Relaxed structures: C2221 Y3TaO7(100) on Fm-3m PbSe(110)

1 cell of Y3TaO7(100) on 3 of PbSe(110), with [001] along [1-1-2]; the film is strained by +1.7% and +1.4% in the plane and −1.3% along its normal. The learned potential PET-MAD placed the film on the substrate, for up to three pairs of terminations. DFT then relaxed up to 6 Å on each side of the interface, with the rest of the substrate held and the rest of the film rigid, and the same atoms of each slab alone.

The interface (70 O, 33 Pb, 33 Se, 10 Ta and 30 Y atoms), relaxed in r2SCAN+rVV10:
176
Lattice="4.3452 6.145 0 -8.6904 6.145 0 0 0 56" pbc="T T F"
Pb 0.002 0.197 6.843
Se -0.003 2.987 6.805
Pb -4.344 6.342 6.843
Pb 0.002 6.342 6.843
Se -4.348 9.132 6.805
Se -0.003 9.132 6.805
Pb -2.175 3.083 8.749
Pb 2.17 3.083 8.749
Pb -2.175 9.228 8.749
Se -6.516 6.138 8.773
Se -2.171 6.138 8.773
Se 2.174 6.138 8.773
Pb 0.001 0.026 11.156
Se 0.002 3.039 11.157
Pb -4.344 6.171 11.156
Pb 0.001 6.171 11.156
Se -4.343 9.184 11.157
Se 0.002 9.185 11.157
Pb -2.173 3.072 13.239
Pb 2.173 3.073 13.239
Se -6.518 6.145 13.239
Se -2.173 6.145 13.239
Se 2.173 6.145 13.239
Pb -2.173 9.217 13.239
Pb 0 0 15.411
Se -4.345 3.072 15.411
Se 0 3.072 15.411
Pb -4.345 6.145 15.411
Pb 0 6.145 15.411
Se -4.345 9.217 15.411
Pb -2.173 3.072 17.584
Pb 2.173 3.073 17.584
Se -6.518 6.145 17.584
Se -2.173 6.145 17.584
Se 2.173 6.145 17.584
Pb -2.173 9.217 17.584
Pb 0 0 19.756
Se -4.345 3.072 19.756
Se 0 3.072 19.756
Pb -4.345 6.145 19.756
Pb 0 6.145 19.756
Se -4.345 9.217 19.756
Pb -2.173 3.072 21.929
Pb 2.173 3.073 21.929
Se -6.518 6.145 21.929
Se -2.173 6.145 21.929
Se 2.173 6.145 21.929
Pb -2.173 9.217 21.929
Pb -4.439 5.996 24.027
Pb -0.047 6.07 24.011
Se 0 9.205 24.031
Se 0.023 3.089 24.075
Se -4.212 9.214 24.145
Pb 0.005 0.071 24.154
Se -2.307 6.064 26.149
Pb -6.407 9.086 26.271
Pb -2.313 9.134 26.301
Se -6.569 6.082 26.367
Se 2.301 6.178 26.419
Pb -2.552 3.102 26.813
Pb -0.298 6.052 27.95
Se -0.008 3.252 28.086
Pb -4.274 11.981 28.345
Se -4.298 9.137 28.405
Se -3.597 3.41 29.588
Pb -5.01 6.802 30.324
O -1.012 6.085 30.572
Y 1.052 6.923 30.711
Y -0.805 3.847 30.801
O -1.081 1.248 31.025
O 1.348 4.774 31.092
O -5.833 8.477 31.435
O -4.111 6.154 32.359
O -1.992 9.051 32.437
Ta 2.227 3.739 32.463
O -1.991 4.32 32.49
Y -1.924 6.813 32.498
O -4.941 11.176 32.498
Ta -0.104 0.782 32.6
O 0.437 2.728 32.568
O 0.364 7.601 32.581
Y -4.235 3.758 32.707
O -7.115 6.291 33.199
Y -3.257 10.043 33.901
O 1.266 4.689 34.034
O -5.442 9.096 34.032
O -1.053 1.222 34.14
Y -0.869 3.708 34.267
Y -5.187 6.864 34.275
Y 0.99 6.897 34.549
O -5.445 4.441 34.613
O -3.072 3.182 34.726
O -1.181 5.937 34.691
O -3.055 7.902 34.767
Y 2.304 3.803 35.966
O -6.373 7.442 36.037
O -3.733 5.729 36.149
O -4.171 10.732 36.058
O 0.074 3.066 36.203
Ta -4.306 3.823 36.166
O 2.132 6.138 36.213
Ta -2.151 6.915 36.156
O -0.477 8.016 36.168
Y 0.034 0.741 36.298
O -3.052 3.273 37.545
O -5.56 4.359 37.542
O -1.185 5.971 37.66
O -3.084 7.805 37.656
Y -5.285 6.752 37.872
Y 1.02 7.023 37.874
Y -0.893 3.753 38.114
Y -3.372 10.021 38.109
O -1.137 1.341 38.333
O -7.476 6.288 38.33
O 1.288 4.838 38.454
O -5.55 8.939 38.454
Y -2.134 6.884 39.677
Ta 0.042 0.742 39.838
O 0.553 2.685 39.829
Ta 2.214 3.814 39.823
O -2.034 4.501 39.833
O -4.329 6.141 39.834
O 0.06 7.634 39.832
O -2.233 9.278 39.832
O -4.817 11.091 39.834
Y -4.311 3.814 39.976
O -1.214 1.286 41.22
O -7.397 6.346 41.223
O 1.262 4.732 41.334
O -5.53 9.044 41.338
Y -0.939 3.679 41.55
Y -3.325 10.095 41.552
Y -5.238 6.826 41.792
Y 0.973 6.948 41.787
O -3.13 3.215 42.008
O -5.483 4.414 42.011
O -1.205 5.867 42.132
O -3.057 7.911 42.132
Y 2.211 3.811 43.355
O 0.016 3.068 43.512
Ta -4.303 3.814 43.516
O -3.792 5.757 43.507
O 2.112 6.205 43.51
Ta -2.131 6.886 43.501
O -6.379 7.573 43.511
O -0.472 8.018 43.512
O -4.285 10.707 43.51
Y 0.067 0.684 43.586
O -5.611 4.317 44.837
O -3.101 3.29 45.045
O -1.135 5.949 44.959
O -3.069 7.829 44.986
Y 1.083 7.077 45.164
Y -0.882 3.712 45.441
O -7.64 6.119 45.469
Y -5.441 6.706 45.504
O 1.362 4.804 45.646
O -1.116 1.412 45.709
Y -3.307 9.96 45.676
O -5.46 8.911 46.15
Y -2.094 6.862 46.81
O -4.035 5.852 46.917
Ta 0.272 0.733 47.129
O 0.533 2.793 47.112
Ta 2.153 4.005 47.093
Y -4.198 3.717 47.247
O 0.263 7.374 47.193
O -1.95 9.113 47.226
O -4.932 11.211 47.321
O -1.599 4.653 47.354
O -6.717 6.79 47.702
O -0.846 1.251 48.719
Y -0.799 3.484 48.83
O 1.275 4.697 48.766
Y 1.418 7.015 48.895
O -2.977 2.992 49.146

The strained slab of C2221 Y3TaO7(100) alone (70 O, 10 Ta and 30 Y atoms), relaxed in r2SCAN+rVV10:
110
Lattice="4.3452 6.145 0 -8.6904 6.145 0 0 0 32" pbc="T T F"
O -0.896 5.904 6.692
Y 1.122 6.559 6.936
Y -0.645 3.682 7.009
O -1.1 1.351 7.058
O 1.432 4.465 7.097
O -5.725 8.189 8.156
O -1.993 4.051 8.498
O -5.017 11.186 8.472
Y -1.973 6.767 8.605
O -1.958 9.005 8.634
Ta -0.144 0.743 8.724
O 0.455 2.662 8.734
Ta 2.293 3.628 8.717
O 0.422 7.504 8.653
O -3.943 5.918 8.895
Y -4.241 3.755 9.046
O -7.284 6.215 9.55
O 1.209 4.665 10.136
O -1.13 1.181 10.213
Y -5.255 7.011 10.232
Y -3.217 10.04 10.156
Y -0.89 3.682 10.418
O -5.397 9.295 10.376
Y 0.947 6.856 10.697
O -1.222 5.919 10.771
O -3.064 3.143 10.889
O -5.476 4.37 10.859
O -3.074 7.93 10.996
Y 2.301 3.799 12.249
O -6.352 7.445 12.195
O 0.054 3.048 12.342
Ta -2.161 6.888 12.312
O -0.447 7.958 12.327
O -4.154 10.746 12.303
Ta -4.299 3.793 12.361
O -3.661 5.651 12.364
O 2.129 6.123 12.351
Y 0.055 0.713 12.465
O -3.031 3.245 13.711
O -5.539 4.331 13.709
O -1.164 5.943 13.827
O -3.063 7.777 13.822
Y -5.263 6.724 14.038
Y 1.041 6.995 14.04
Y -0.872 3.725 14.281
Y -3.351 9.993 14.276
O -1.117 1.313 14.5
O -7.455 6.26 14.496
O 1.309 4.81 14.62
O -5.529 8.912 14.62
Y -2.113 6.856 15.843
Ta 0.063 0.714 16.004
O 0.574 2.657 15.995
Ta 2.235 3.786 15.989
O -2.013 4.473 15.999
O -4.308 6.113 16
O 0.081 7.607 15.998
O -2.212 9.25 15.998
O -4.796 11.063 16
Y -4.29 3.786 16.143
O -1.193 1.258 17.387
O -7.376 6.318 17.389
O 1.283 4.704 17.5
O -5.509 9.016 17.505
Y -0.918 3.652 17.716
Y -3.304 10.068 17.718
Y -5.217 6.798 17.959
Y 0.994 6.921 17.954
O -3.109 3.188 18.175
O -5.462 4.386 18.178
O -1.184 5.839 18.298
O -3.036 7.883 18.299
Y 2.232 3.783 19.521
O 0.037 3.04 19.678
Ta -4.282 3.786 19.682
O -3.771 5.729 19.673
O 2.133 6.177 19.677
Ta -2.11 6.858 19.668
O -6.358 7.545 19.677
O -0.451 7.99 19.678
O -4.264 10.679 19.676
Y 0.088 0.656 19.752
O -5.59 4.289 21.003
O -1.114 5.921 21.125
O -3.08 3.262 21.212
O -3.048 7.801 21.153
Y 1.104 7.049 21.33
Y -0.861 3.685 21.607
O -7.619 6.091 21.635
Y -5.42 6.678 21.671
O 1.383 4.776 21.812
Y -3.286 9.932 21.843
O -1.095 1.385 21.876
O -5.439 8.883 22.316
Y -2.073 6.834 22.976
O -4.014 5.824 23.084
Ta 0.293 0.706 23.295
O 0.554 2.765 23.279
Ta 2.174 3.977 23.259
Y -4.177 3.689 23.413
O 0.284 7.346 23.36
O -1.929 9.085 23.392
O -1.578 4.625 23.52
O -4.911 11.183 23.487
O -6.696 6.762 23.869
O -0.825 1.223 24.886
O 1.296 4.67 24.933
Y -0.778 3.456 24.996
Y 1.439 6.987 25.061
O -2.956 2.964 25.312

The interface (70 O, 33 Pb, 33 Se, 10 Ta and 30 Y atoms), relaxed in r2SCAN+rVV10:
176
Lattice="4.3452 6.145 0 -8.6904 6.145 0 0 0 56" pbc="T T F"
Se -0.003 2.987 7.248
Se -4.348 9.132 7.248
Se -0.003 9.132 7.248
Pb 0.002 0.197 7.286
Pb -4.344 6.342 7.286
Pb 0.002 6.342 7.286
Pb -2.175 3.083 9.192
Pb 2.17 3.083 9.192
Se -6.516 6.138 9.216
Se -2.171 6.138 9.216
Se 2.174 6.138 9.216
Pb -2.175 9.228 9.192
Pb 0.001 0.026 11.6
Se 0.002 3.039 11.601
Pb -4.344 6.171 11.6
Pb 0.001 6.171 11.6
Se -4.343 9.184 11.601
Se 0.002 9.185 11.601
Pb -2.173 3.072 13.682
Pb 2.173 3.073 13.682
Se -6.518 6.145 13.682
Se -2.173 6.145 13.682
Se 2.173 6.145 13.682
Pb -2.173 9.217 13.682
Pb 0 0 15.854
Se -4.345 3.072 15.854
Se 0 3.072 15.854
Pb -4.345 6.145 15.854
Pb 0 6.145 15.854
Se -4.345 9.217 15.854
Pb -2.173 3.072 18.027
Pb 2.173 3.073 18.027
Se -6.518 6.145 18.027
Se -2.173 6.145 18.027
Se 2.173 6.145 18.027
Pb -2.173 9.217 18.027
Pb 0 0 20.2
Se -4.345 3.072 20.2
Se 0 3.072 20.2
Pb -4.345 6.145 20.2
Pb 0 6.145 20.2
Se -4.345 9.217 20.2
Pb -2.173 3.072 22.372
Pb 2.173 3.073 22.372
Se -6.518 6.145 22.372
Se -2.173 6.145 22.372
Se 2.173 6.145 22.372
Pb -2.173 9.217 22.372
Se -4.317 3.068 24.507
Se -0.056 3.05 24.544
Pb -4.306 6.119 24.508
Pb 0.029 6.179 24.507
Pb 4.297 6.146 24.58
Se -4.23 9.204 24.558
Se 2.048 6.152 26.614
Pb -2.073 3 26.731
Pb 2.202 3.127 26.71
Se -2.115 6.093 26.702
Pb -2.163 9.186 26.758
Se -6.547 6.105 26.905
Pb -4.181 6.186 28.509
Se -4.303 9.11 28.748
Se 0.14 2.922 28.758
Pb 3.977 6.021 28.913
Se -4.296 3.403 29.403
Pb 0.359 6.788 30.196
Y -6.345 7.93 30.603
O 2.582 7.39 30.668
Y -1.823 3.508 30.93
O -7.997 6.316 31.027
O 2.599 3.889 31.116
O -0.144 4.7 31.618
O -5.111 6.947 32.061
O -0.513 7.716 32.135
Ta -0.578 0.874 32.272
O 0.971 2.217 32.417
O -2.977 4.855 32.35
Y -5.064 3.837 32.53
Ta 1.452 4.162 32.551
Y -2.939 7.165 32.635
O -2.77 9.316 32.618
O 2.207 5.958 32.854
O -1.585 2.436 32.959
O -8.448 6.299 33.922
Y 0.563 7.016 34.011
Y -6.28 7.255 34.016
O -6.023 9.557 33.993
O 0.36 4.725 34.21
Y -1.819 4.232 34.26
Y -3.856 10.177 34.26
O -4.075 3.06 34.504
O -5.876 5.026 34.486
O -1.624 6.626 34.544
O -4.103 7.584 34.641
O -0.953 3.185 35.947
Ta -4.977 4.047 36.014
Y 1.589 4.054 35.969
O -3.327 5.18 36.007
O 1.53 6.458 36.015
Ta -2.825 7.13 36.041
O -2.305 9.058 35.993
O -7.113 7.886 36.058
O -4.891 10.862 36.069
Y -0.633 0.948 36.16
O -4.048 3.026 37.404
O -5.907 5.028 37.407
O -1.624 6.509 37.518
O -3.986 7.688 37.523
Y -1.883 4.083 37.734
Y -3.729 10.117 37.736
Y 0.561 6.975 37.972
Y -6.174 7.224 37.977
O -1.59 1.862 38.192
O -8.367 6.189 38.196
O 0.268 4.562 38.316
O -5.879 9.642 38.316
Y -2.809 7.097 39.539
Ta -0.635 0.956 39.7
O 1.027 2.086 39.691
Ta 1.538 4.028 39.685
O -2.778 4.78 39.696
O 2.052 5.969 39.696
O -5.089 6.397 39.695
O -0.519 7.802 39.694
O -2.833 9.416 39.694
Y -4.978 4.021 39.839
O -1.562 1.956 41.085
O -8.393 6.098 41.083
O 0.359 4.615 41.201
O -5.969 9.581 41.196
Y 0.616 7.044 41.414
Y -6.228 7.155 41.412
Y -3.784 10.048 41.65
Y -1.829 4.151 41.655
O -4.021 3.116 41.874
O -5.935 4.935 41.87
O -1.533 6.569 41.994
O -4.078 7.634 41.994
Y 1.536 4.024 43.217
O -0.744 3.325 43.373
Ta -4.98 4.029 43.378
O -3.318 5.159 43.369
O 1.512 6.344 43.372
Ta -2.808 7.101 43.363
O -7.123 7.852 43.374
O -2.293 9.042 43.374
O -4.864 10.874 43.372
Y -0.596 0.967 43.56
O -4.126 3.01 44.805
O -5.881 5.03 44.804
O -1.595 6.575 44.87
O -4.015 7.665 44.868
Y -3.86 10.143 45.109
Y -1.733 4.069 45.155
Y 0.621 6.938 45.311
O -1.617 1.861 45.54
Y -6.253 7.286 45.541
O 0.362 4.646 45.557
O -8.364 6.204 45.564
O -5.912 9.59 45.677
Y -4.918 4.154 46.692
Y -2.901 6.984 46.704
O -2.872 4.81 46.839
O 0.831 2.23 46.984
O 2.029 5.999 46.971
Ta -0.672 1.044 47.145
Ta 1.455 4.046 47.139
O -5.028 6.351 47.13
O -2.817 9.418 47.124
O -0.487 7.78 47.335
O -8.451 5.985 48.337
O -5.863 9.739 48.441
O -1.706 1.858 48.487
O 0.317 4.779 48.47
Y 0.832 6.84 48.627
Y -3.934 10.174 48.741

The strained slab of C2221 Y3TaO7(100) alone (70 O, 10 Ta and 30 Y atoms), relaxed in r2SCAN+rVV10:
110
Lattice="4.3452 6.145 0 -8.6904 6.145 0 0 0 32" pbc="T T F"
O -0.728 1.567 6.907
Y -6.578 7.414 7.131
O -6.234 9.526 7.175
Y -1.927 3.26 7.479
O -0.181 4.343 7.702
O -7.847 5.746 7.886
O -5.075 6.721 8.399
O -0.507 7.968 8.505
Ta -0.52 0.669 8.595
Ta 1.44 4.014 8.63
O -2.993 4.774 8.686
O 2.161 5.839 8.694
O 1.027 2.035 8.874
Y -2.847 7.172 9.017
O -2.832 9.277 9.015
Y -5.146 3.933 9.067
O -1.741 2.233 9.382
Y 0.616 7.035 10.145
O -6.02 9.602 10.194
O 0.352 4.705 10.296
O 0.102 0.211 10.448
Y -6.279 7.253 10.458
Y -1.816 4.193 10.628
Y -3.913 10.232 10.594
O -4.079 3.065 10.897
O -5.944 5.034 10.903
O -1.604 6.602 10.878
O -4.1 7.553 11
Y 1.534 4.09 12.182
O -0.863 3.242 12.297
O 1.503 6.447 12.292
Ta -4.968 4.02 12.404
O -3.31 5.158 12.365
Ta -2.811 7.12 12.397
O -7.09 7.913 12.411
O -2.282 9.029 12.366
O -4.932 10.807 12.434
Y -0.631 0.936 12.519
O -4.047 3.013 13.763
O -5.906 5.016 13.765
O -1.623 6.496 13.876
O -3.985 7.675 13.881
Y -1.882 4.071 14.092
Y -3.728 10.105 14.094
Y 0.563 6.963 14.33
Y -6.173 7.212 14.335
O -1.589 1.85 14.55
O -8.365 6.177 14.554
O 0.269 4.55 14.674
O -5.877 9.63 14.675
Y -2.808 7.085 15.897
O 1.028 2.074 16.049
Ta 1.539 4.016 16.043
Ta -0.633 0.944 16.058
O -2.777 4.767 16.054
O 2.053 5.957 16.054
O -5.088 6.385 16.053
O -0.518 7.789 16.052
O -2.832 9.404 16.052
Y -4.977 4.009 16.197
O -1.561 1.944 17.443
O -8.392 6.086 17.441
O 0.361 4.603 17.559
O -5.968 9.569 17.555
Y 0.617 7.032 17.772
Y -6.227 7.143 17.77
Y -1.828 4.139 18.013
Y -3.783 10.036 18.008
O -4.02 3.104 18.232
O -5.934 4.923 18.229
O -1.532 6.557 18.353
O -4.076 7.622 18.352
Y 1.538 4.012 19.575
O -0.743 3.312 19.731
Ta -4.979 4.017 19.736
O -3.317 5.146 19.727
O 1.514 6.331 19.73
Ta -2.807 7.088 19.721
O -7.122 7.84 19.732
O -2.292 9.03 19.732
O -4.863 10.862 19.73
Y -0.595 0.955 19.919
O -4.125 2.998 21.163
O -5.879 5.018 21.162
O -1.594 6.563 21.229
O -4.014 7.653 21.226
Y -1.732 4.057 21.513
Y -3.859 10.131 21.467
Y 0.622 6.926 21.669
O -1.616 1.849 21.898
O 0.363 4.633 21.915
O -8.363 6.192 21.922
Y -6.252 7.274 21.899
O -5.911 9.578 22.036
Y -4.916 4.142 23.051
Y -2.9 6.972 23.062
O -2.871 4.798 23.198
O 0.833 2.218 23.342
O 2.03 5.987 23.329
Ta -0.67 1.032 23.503
Ta 1.456 4.034 23.497
O -5.027 6.338 23.488
O -2.816 9.406 23.482
O -0.486 7.768 23.693
O -4.105 12.117 24.696
O -1.705 1.845 24.845
O 0.318 4.767 24.828
O -5.862 9.727 24.8
Y 0.833 6.828 24.985
Y -3.933 10.161 25.099
